La3Pt2AuIn3 (P-62m)

La3Pt2AuIn3 was modelled from La3Pt2NiIn3 (P-62m; itself a constructed crystal) by replacing Ni by Au.

Method
Our DFT code relaxed the cell in PBEsol, with our DFT code's soft PAW datasets, plane waves to 420 eV, Gaussian smearing of 0.1 eV. A copy was also relaxed with the hybrid HSE06 (our DFT code), the machine-learned potential SevenNet-l3i5 and r2SCAN (our DFT code).

Computing times, on virtual CPUs of a shared AMD EPYC server
Method | k-points | One run
PBEsol (our DFT code) | 5×5×8 | 40 s on 1 CPU
r2SCAN (our DFT code) | 5×5×8 | 44 s on 1 CPU
v2-sregTM (VASP) | 5×5×8 | not given
HSEsol (our DFT code) | 5×5×8 | 64 s on 8 CPUs
HSE06 (our DFT code) | 5×5×8 | 60 s on 8 CPUs
SevenNet-l3i5 | n/a | under 1 s on 1 CPU
One run is the wall time to compute the 9-atom cell from scratch, at fixed geometry with those k-points, plus any analysis of its bands, orbitals and charges, which differs between methods.

PBEsol: This metal's shear constants change too much with the k-mesh or smearing to give. HSE06 tends to make a metal's bands too wide and its moments too large, so a GGA is often nearer to measurement. The density of states is a broadened average over interpolated bands, and can be 20% or more from the value at the Fermi level itself.

Structure
The crystal is hexagonal (P-62m). Its primitive cell in extended XYZ format, in Å:
9
Lattice="7.6677 0 0 -3.8339 6.6404 0 0 0 4.1692" pbc="T T T"
Au 0 0 0
In 5.732 0 2.085
In 0.968 1.677 2.085
In -2.866 4.964 2.085
La 3.201 0 0
La 2.233 3.868 0
La -1.601 2.772 0
Pt 0 4.427 2.085
Pt 3.834 2.213 2.085

Stability
At 0 K, PBEsol finds no imaginary vibration at the zone centre.

Properties
Property | Method and value
Formation energy (eV/atom) | PBEsol gives −0.912, HSE06 gives −1.037, SevenNet-l3i5 gives −0.938, r2SCAN gives −1.027
Volume per atom (Å³) | PBEsol gives 23.59, HSE06 gives 24.36, SevenNet-l3i5 gives 24.83, r2SCAN gives 24.41
Bulk modulus (GPa) | PBEsol gives 93, SevenNet-l3i5 gives 81, r2SCAN gives 88
Density of states at E_F (states/eV per atom) | PBEsol gives 0.66, HSE06 gives 0.52, r2SCAN gives 0.61
Highest phonon at Γ (cm⁻¹) | PBEsol gives 151, HSE06 gives 149, SevenNet-l3i5 gives 138, r2SCAN gives 148

It has no band gap in PBEsol. It has none in HSEsol or HSE06 either.